Relaxed structures from a DFT study of an N dangling bond (backed by two Si) near the interface of Si3N4 on the polar faces of GaN

They can include metastable forms and reference structures, such as a clean host or a free molecule. Learned potentials proposed many of the starting structures, and made any amorphous part.

A periodic cell (Ga150H41N292Si100, charge -1), relaxed in HSE06:
583
Lattice="11.0371 11.4701 0 -11.9201 11.4701 0 -0.2932 -0.2245 23.9293" pbc="T T T"
H -4.233 10.298 0.018
H 7.244 10.296 0.026
N -1.757 12.705 0.444
N 9.721 12.703 0.445
N 0.03 6.63 0.537
N -0.41 18.102 0.54
N -2.294 4.406 0.682
N -2.734 15.878 0.684
N 0.763 3.567 0.832
N 2.167 8.858 0.836
N -0.939 9.637 0.787
N -7.173 11.088 0.771
N 4.305 11.09 0.776
N -4.924 13.437 0.814
N 6.554 13.436 0.818
N -8.08 14.186 0.836
N 3.4 14.187 0.837
N 0.323 15.039 0.833
N -5.786 16.453 0.764
N 5.692 16.452 0.761
N 1.724 20.328 0.836
N -1.382 21.106 0.791
N 3.057 5.777 0.884
N -3.173 7.358 0.925
N -6.213 8.078 0.897
N 5.266 8.08 0.901
N -10.234 11.902 0.859
N 1.246 11.904 0.858
N 2.615 17.247 0.885
N -3.614 18.829 0.93
N -4.06 10.402 1.005
N 7.418 10.402 1.012
Ga -1.343 7.841 1.348
Ga -2.247 10.973 1.315
Ga 9.231 10.972 1.32
Ga -3.179 13.971 1.252
Ga 8.299 13.97 1.252
Ga 0.404 1.682 1.36
Ga -0.526 4.875 1.413
Ga 4.755 6.262 1.418
Ga 1.78 7.03 1.366
Ga 0.841 10.184 1.393
Ga -5.389 11.741 1.446
Ga -8.543 12.372 1.449
Ga -0.037 13.154 1.359
Ga -6.228 14.644 1.408
Ga 5.251 14.644 1.409
Ga -0.967 16.346 1.415
Ga 4.312 17.731 1.417
Ga 1.339 18.5 1.369
Ga -1.785 19.309 1.353
Ga 0.399 21.652 1.395
Ga 2.583 4.083 1.466
Ga -3.632 5.562 1.455
Ga -7.562 9.339 1.49
Ga 3.917 9.34 1.494
Ga 6.088 11.741 1.451
Ga 2.935 12.374 1.453
Ga 2.142 15.553 1.468
Ga -4.072 17.032 1.458
Ga -4.479 8.615 1.558
Ga 7.001 8.614 1.565
N 0.354 1.741 3.337
N -0.512 4.831 3.334
N -1.373 7.844 3.309
N -2.259 10.937 3.294
N 9.219 10.936 3.3
N -0.088 13.212 3.336
N -3.122 13.975 3.268
N 8.356 13.974 3.271
N -0.953 16.301 3.337
N -1.815 19.314 3.315
N 2.569 3.999 3.407
N -3.604 5.547 3.376
N 4.816 6.316 3.387
N 1.69 7.089 3.352
N -7.571 9.362 3.408
N 3.909 9.363 3.413
N 0.814 10.122 3.364
N -5.388 11.664 3.397
N 6.09 11.664 3.404
N -8.445 12.416 3.4
N 3.033 12.417 3.405
N -6.268 14.731 3.368
N 5.211 14.73 3.37
N 2.126 15.468 3.41
N -4.045 17.018 3.379
N 4.373 17.784 3.386
N 1.248 18.558 3.354
N 0.371 21.591 3.367
N -4.477 8.61 3.461
N 7.003 8.611 3.468
Ga 0.802 3.508 3.998
Ga -2.268 4.266 3.981
Ga 3.023 5.805 3.981
Ga -0.053 6.599 4.016
Ga -3.128 7.332 4.015
Ga 2.121 8.86 4.023
Ga -0.95 9.645 3.976
Ga -4.023 10.425 4.005
Ga 7.455 10.425 4.011
Ga -10.238 11.92 3.985
Ga 1.239 11.921 3.987
Ga -1.829 12.705 3.991
Ga 9.649 12.705 3.993
Ga -4.908 13.465 3.955
Ga 6.57 13.465 3.958
Ga -8.02 14.201 4.027
Ga 3.458 14.202 4.031
Ga 0.359 14.977 4.001
Ga -2.709 15.736 3.983
Ga -5.817 16.498 4.022
Ga 5.66 16.498 4.021
Ga 2.581 17.274 3.983
Ga -0.495 18.068 4.02
Ga -3.569 18.802 4.022
Ga 1.68 20.329 4.024
Ga -1.391 21.114 3.98
Ga -6.251 8.081 4.057
Ga 5.228 8.082 4.061
Ga -7.136 11.155 4.053
Ga 4.342 11.156 4.059
N -2.265 4.27 5.931
N 3.022 5.801 5.946
N -0.952 9.641 5.932
N -4.914 13.454 5.924
N 6.564 13.453 5.93
N -2.707 15.74 5.932
N 2.576 17.269 5.948
N -1.395 21.111 5.939
N -1.388 1.219 5.956
N 0.807 3.506 5.952
N -0.067 6.577 5.96
N -3.137 7.337 5.952
N -6.256 8.089 5.988
N 5.226 8.091 5.994
N 2.129 8.87 5.97
N -4.027 10.408 5.952
N 7.452 10.409 5.962
N -7.14 11.152 5.992
N 4.341 11.155 6.001
N -10.233 11.922 5.959
N 1.243 11.924 5.959
N -1.829 12.688 5.95
N -8.02 14.207 5.976
N 3.458 14.208 5.98
N 0.363 14.975 5.955
N -5.805 16.5 5.961
N 5.672 16.497 5.961
N -0.51 18.047 5.965
N -3.578 18.809 5.962
N 1.687 20.338 5.971
Ga 0.379 1.727 6.622
Ga -2.718 2.488 6.586
Ga 2.576 4.019 6.599
Ga -0.501 4.784 6.591
Ga -3.596 5.548 6.565
Ga 4.783 6.294 6.603
Ga 1.711 7.08 6.594
Ga -1.378 7.872 6.601
Ga -4.477 8.618 6.572
Ga 7.003 8.619 6.582
Ga -7.585 9.367 6.615
Ga 3.892 9.366 6.616
Ga -10.671 10.145 6.62
Ga 0.805 10.146 6.621
Ga -2.266 10.906 6.61
Ga 9.214 10.906 6.613
Ga -5.364 11.673 6.592
Ga 6.116 11.675 6.602
Ga -8.473 12.428 6.623
Ga 3 12.43 6.625
Ga -0.068 13.195 6.63
Ga -3.158 13.955 6.587
Ga -6.248 14.709 6.59
Ga 5.229 14.709 6.595
Ga 2.13 15.488 6.604
Ga -0.944 16.252 6.597
Ga -4.037 17.016 6.57
Ga 4.339 17.764 6.601
Ga 1.267 18.548 6.599
Ga -1.819 19.341 6.609
N -2.723 2.49 8.538
N -0.489 4.783 8.541
N -3.603 5.556 8.499
N -6.697 6.278 8.545
N 4.788 6.283 8.548
N 1.716 7.081 8.534
N -1.372 7.893 8.544
N -4.488 8.613 8.508
N 6.996 8.62 8.525
N -5.38 11.658 8.543
N -3.163 13.957 8.533
N -6.258 14.705 8.537
N 5.221 14.7 8.545
N -0.934 16.253 8.545
N -4.042 17.027 8.504
N 1.269 18.549 8.54
N 0.386 1.722 8.592
N 2.575 4.013 8.556
N -7.59 9.35 8.553
N 3.89 9.351 8.553
N -10.666 10.139 8.587
N 0.813 10.141 8.586
N -2.269 10.897 8.56
N 9.212 10.903 8.572
N 6.103 11.659 8.562
N -8.474 12.427 8.577
N 2.999 12.429 8.579
N -0.063 13.189 8.599
N 2.128 15.48 8.561
N -1.814 19.365 8.557
Ga -2.276 4.295 9.13
Ga -0.056 6.594 9.138
Ga -3.148 7.348 9.12
Ga -6.246 8.072 9.141
Ga 5.232 8.076 9.145
Ga -2.719 15.756 9.141
Ga -3.588 18.813 9.13
Ga -1.394 1.222 9.194
Ga 0.833 3.508 9.24
Ga -5.354 5.011 9.161
Ga 3.013 5.794 9.202
Ga -9.348 8.851 9.223
Ga 2.129 8.854 9.223
Ga -4.044 10.389 9.18
Ga 7.441 10.392 9.191
Ga -7.155 11.134 9.189
Ga 4.314 11.135 9.181
Ga -1.846 12.679 9.215
Ga -4.932 13.44 9.179
Ga 6.548 13.444 9.191
Ga -8.024 14.213 9.216
Ga 3.449 14.213 9.219
Ga -5.792 16.479 9.165
Ga 2.567 17.261 9.205
Ga -0.501 18.057 9.152
Ga -0.94 9.672 9.289
Ga -10.215 11.904 9.277
Ga 1.255 11.905 9.286
Ga 0.381 14.974 9.251
Ga -1.376 21.141 9.286
N -3.137 7.365 11.03
N -3.579 18.836 11.044
N -1.417 1.236 11.133
N -2.28 4.331 11.053
N -5.339 4.973 11.111
N 3.008 5.796 11.146
N -0.056 6.619 11.056
N -6.24 8.027 11.073
N 5.246 8.04 11.08
N -4.076 10.375 11.115
N -7.195 11.08 11.129
N 4.277 11.085 11.116
N -1.874 12.672 11.145
N -4.945 13.422 11.126
N -2.727 15.789 11.058
N -5.778 16.446 11.116
N 2.557 17.26 11.149
N -0.509 18.086 11.074
N 0.83 3.519 11.234
N -9.338 8.82 11.179
N 2.146 8.824 11.179
N 7.428 10.39 11.16
N -10.21 11.884 11.247
N 6.549 13.425 11.158
N -8.03 14.217 11.168
N 3.449 14.218 11.173
N 0.374 14.988 11.245
N -0.923 9.717 11.294
N 1.267 11.887 11.263
N -1.369 21.203 11.315
Ga -2.705 2.557 11.699
Ga -0.517 4.857 11.652
Ga -3.608 5.618 11.721
Ga -6.685 6.239 11.711
Ga 4.8 6.244 11.711
Ga -1.388 7.885 11.725
Ga -4.484 8.585 11.702
Ga 6.999 8.579 11.708
Ga -7.548 9.267 11.745
Ga -5.43 11.622 11.726
Ga 6.031 11.621 11.72
Ga -3.166 13.987 11.72
Ga -0.979 16.317 11.676
Ga -4.043 17.074 11.734
Ga -1.832 19.358 11.738
Ga 0.356 1.702 11.841
Ga 1.674 7.044 11.818
Ga 3.928 9.273 11.751
Ga -6.257 14.67 11.766
Ga 5.219 14.679 11.776
Ga 1.228 18.51 11.823
Ga 2.608 4.044 11.923
Ga -2.382 10.938 11.931
Ga 9.127 10.994 11.863
Ga -8.437 12.418 11.867
Ga 3.036 12.422 11.863
Ga -0.119 13.161 11.856
Ga 2.151 15.51 11.926
Ga -10.55 10.098 12.004
Ga 0.912 10.091 12
H 0.22 1.512 13.387
H -8.257 12.544 13.438
H 3.298 12.574 13.445
H -0.221 13.008 13.402
N -2.522 2.937 13.55
N -3.094 14.47 13.513
N -0.67 5.181 13.587
N -3.385 5.753 13.633
N -6.48 6.079 13.607
N 5.02 6.101 13.607
N -1.481 7.788 13.618
N -4.508 8.214 13.57
N 6.983 8.3 13.602
N 5.667 11.478 13.555
N -5.696 11.599 13.573
N -1.138 16.675 13.628
N -1.92 19.304 13.636
N 1.402 7.125 13.741
N -7.417 8.669 13.736
N 4.059 8.675 13.744
N -3.832 17.28 13.653
N 0.957 18.599 13.746
N 2.95 4.285 13.802
N -2.879 11.051 13.788
N 2.501 15.733 13.803
N 8.588 11.461 13.942
N -6.343 14.618 13.875
N 5.131 14.588 13.875
H -0.005 4.519 14.007
N -9.91 9.811 13.959
N 1.567 9.809 13.965
H -5.366 14.898 14.021
Si -2.313 4.558 14.077
Si -3.079 7.406 14.142
H -7.203 9.595 14.134
H 4.262 9.61 14.125
H 6.099 14.847 14.093
H -0.469 16.011 14.05
Si -2.78 16.064 14.1
Si -5.981 7.587 14.188
Si 5.5 7.61 14.196
Si -3.517 18.909 14.161
Si -0.218 6.824 14.261
Si -0.664 18.316 14.274
H -2.128 10.744 14.414
Si -7.366 16.12 14.364
Si 4.102 16.1 14.361
H 0.467 2.648 14.471
Si 2.383 8.334 14.483
H 9.327 10.967 14.491
H -0.004 14.136 14.479
Si 1.947 19.806 14.48
Si 6.963 11.175 14.623
Si -4.344 11.273 14.598
Si -6.228 12.85 14.623
Si 5.169 12.802 14.59
Si 8.406 13.178 14.717
Si -3.21 13.848 15.112
N 0.565 3.39 15.165
N 0.111 14.887 15.165
Si 2.182 3.916 15.274
Si -10.569 10.597 15.255
Si 0.907 10.593 15.265
N 6.825 12.84 15.288
Si 1.731 15.384 15.278
N -4.603 12.918 15.378
N -10.377 12.272 15.514
N 1.075 12.273 15.516
N -2.264 4.315 15.744
N -0.781 10.614 15.708
N -2.831 15.507 15.714
N -1.233 22.121 15.677
N -3.003 7.867 15.846
N -1.365 1.831 15.91
N 5.701 7.648 15.907
N -5.77 7.677 15.895
N -4.844 10.237 15.897
N 6.588 10.178 15.934
N 4.218 11.939 15.909
N -7.228 11.97 15.898
N -8.547 14.226 15.853
N 2.924 14.214 15.854
N -3.447 19.35 15.862
N -0.39 6.784 16.013
N -1.8 13.3 15.998
N -0.84 18.253 16.017
N -7.222 16.314 16.097
N 4.264 16.299 16.09
Si -0.856 3.455 16.175
N -8.659 8.048 16.17
N 2.815 8.037 16.173
Si -1.288 14.936 16.207
Si -0.08 0.805 16.283
H -2.425 5.107 16.349
Si -0.557 12.245 16.287
Si -8.873 12.659 16.274
Si 2.572 12.651 16.284
N 1.946 5.258 16.405
Si -4.425 8.642 16.401
Si 7.04 8.593 16.444
N 1.513 16.736 16.406
Si -1.672 7.591 16.891
Si -7.082 7.945 16.894
Si 4.386 7.926 16.9
N -10.184 10.023 16.894
N 1.324 10.036 16.908
Si -6.167 10.887 16.887
Si 5.274 10.869 16.921
Si -2.124 19.036 16.903
Si -7.389 14.824 16.993
Si 4.089 14.811 16.987
H -5.514 13.529 17.085
H 5.969 13.521 17.067
Si 3.438 5.403 17.208
Si 0.49 5.753 17.154
Si 3.01 16.872 17.202
Si 0.055 17.238 17.159
Si -0.327 10.186 17.32
Si -0.798 21.664 17.296
N -7.214 9.6 17.501
N 4.26 9.572 17.53
N -0.408 4.214 17.615
Si -8.946 9.176 17.591
Si 2.531 9.159 17.608
N -0.842 15.728 17.617
N -6.239 13.839 17.736
N 5.244 13.825 17.721
H -4.663 6.053 17.834
H -5.107 17.524 17.84
N -1.153 8.904 17.949
N -9.313 12.83 17.923
N 2.15 12.833 17.931
N -1.616 20.383 17.935
N -0.133 0.313 18.004
N -0.555 11.767 18.026
N -2.074 6.436 18.085
N 4.062 6.704 18.108
N -4.387 8.791 18.131
N -2.509 17.915 18.116
N 3.638 18.178 18.094
N 3.494 4.014 18.211
N 7.087 8.772 18.157
N -5.063 11.609 18.178
N 6.406 11.593 18.179
N 3.062 15.482 18.208
H -9.86 12.087 18.328
H 1.574 12.106 18.328
N 0.61 6.744 18.59
N 0.169 18.234 18.594
H -3.156 13.62 18.686
H 8.306 13.614 18.677
Si -3.545 5.996 18.789
Si -3.981 17.455 18.783
Si -4.101 10.375 18.869
Si 7.371 10.364 18.88
Si -9.241 14.201 18.94
Si 2.238 14.206 18.941
Si -1.412 3.894 19.05
Si -1.855 15.381 19.046
N -1.821 2.211 19.12
N -2.242 13.69 19.123
Si 5.462 12.75 19.153
Si -6.011 12.752 19.155
N -3.119 4.432 19.338
N 2.117 8.845 19.341
N -9.347 8.855 19.328
N -3.561 15.895 19.344
Si -1.105 0.686 19.416
Si -0.908 6.519 19.371
Si -1.538 12.157 19.418
Si -1.345 18 19.386
N -2.493 10.678 19.501
N 8.982 10.678 19.498
Si -1.364 9.301 19.641
Si -1.805 20.772 19.632
Si -4.968 8.138 19.693
Si 6.511 8.122 19.718
Si 4.28 6.279 19.825
Si 3.845 17.757 19.815
Si 1.607 7.265 19.939
Si 1.174 18.746 19.934
N 1.302 3.031 19.965
N -6.935 11.409 19.955
N 4.543 11.403 19.957
N 0.87 14.507 19.973
N -0.546 4.983 20.076
N -8.105 13.77 20.13
N 3.384 13.763 20.119
N -0.982 16.46 20.082
N -3.977 6.87 20.234
N -6.49 16.377 20.183
N 4.992 16.378 20.179
N -4.414 18.326 20.244
N 2.568 5.862 20.276
N -1.578 7.776 20.32
N -6.572 7.935 20.258
N 4.903 7.926 20.273
N -4.83 9.761 20.307
N 6.646 9.754 20.319
N 2.134 17.342 20.269
N -2.015 19.259 20.335
Si -4.365 4.052 20.434
N -5.52 13.954 20.371
N 5.962 13.954 20.364
Si -4.806 15.522 20.439
N -9.772 11.794 20.503
N 1.704 11.791 20.509
Si 1.128 4.66 20.61
N -0.02 9.888 20.598
Si -9.748 10.068 20.566
Si 1.724 10.065 20.578
Si 0.69 16.137 20.611
N -0.454 21.365 20.573
Si -6.686 9.746 20.792
Si 4.79 9.74 20.801
Si -8.14 12.207 20.8
Si 3.338 12.203 20.8
Si -7.02 14.838 20.761
Si 4.46 14.838 20.756
N -0.481 0.936 21.138
Si 1.138 1.603 21.051
H -0.375 10.704 21.109
N -0.92 12.407 21.143
Si 0.697 13.075 21.054
H -0.812 22.174 21.095
Si -2.788 7.374 21.462
H 0.155 8.223 21.502
Si -3.228 18.843 21.468
H -0.285 19.695 21.499
N 0.698 7.361 21.552
N 0.264 18.838 21.551
N -8.329 9.89 21.664
N 3.147 9.888 21.671
Si -4.209 10.094 21.906
Si 7.266 10.089 21.917
N -4.112 4.304 22.173
N -3.542 11.75 22.152
N 7.935 11.746 22.154
N -4.552 15.775 22.178
N 0.773 4.828 22.32
N -3.279 8.741 22.319
N 8.193 8.736 22.33
N 0.34 16.304 22.323
N -1.935 6.026 22.359
N 5.536 10.15 22.402
N -5.939 10.151 22.394
N -7.398 15.104 22.419
N 4.08 15.104 22.414
N -2.372 17.498 22.363
Si -1.666 1.255 22.503
N 1.68 2.303 22.537
N -1.355 3.031 22.525
H -4.344 12.291 22.488
H 7.133 12.289 22.488
N -7.841 12.409 22.476
N 3.638 12.41 22.476
Si -2.105 12.729 22.503
N 1.24 13.775 22.54
N -1.793 14.505 22.526
H -5.986 6.118 22.565
H 5.494 6.119 22.569
Si -0.169 6.233 22.639
Si -0.605 17.707 22.641
Si -2.507 4.395 22.836
Si -2.946 15.868 22.838
Si -7.419 10.827 22.949
Si -6.129 16.191 22.942
Si 5.348 16.191 22.939
Si 0.381 3.351 23.04
Si 4.057 10.829 22.955
Si -8.489 13.876 23.044
Si 2.99 13.876 23.045
Si -0.057 14.826 23.041
H 1.93 8.635 23.746
H -1.3 9.396 23.697
H 1.483 20.103 23.746
H -1.746 20.864 23.702
H -3.515 7.291 23.845
H -6.467 7.905 23.808
H 5.015 7.909 23.813
H -3.957 18.766 23.851
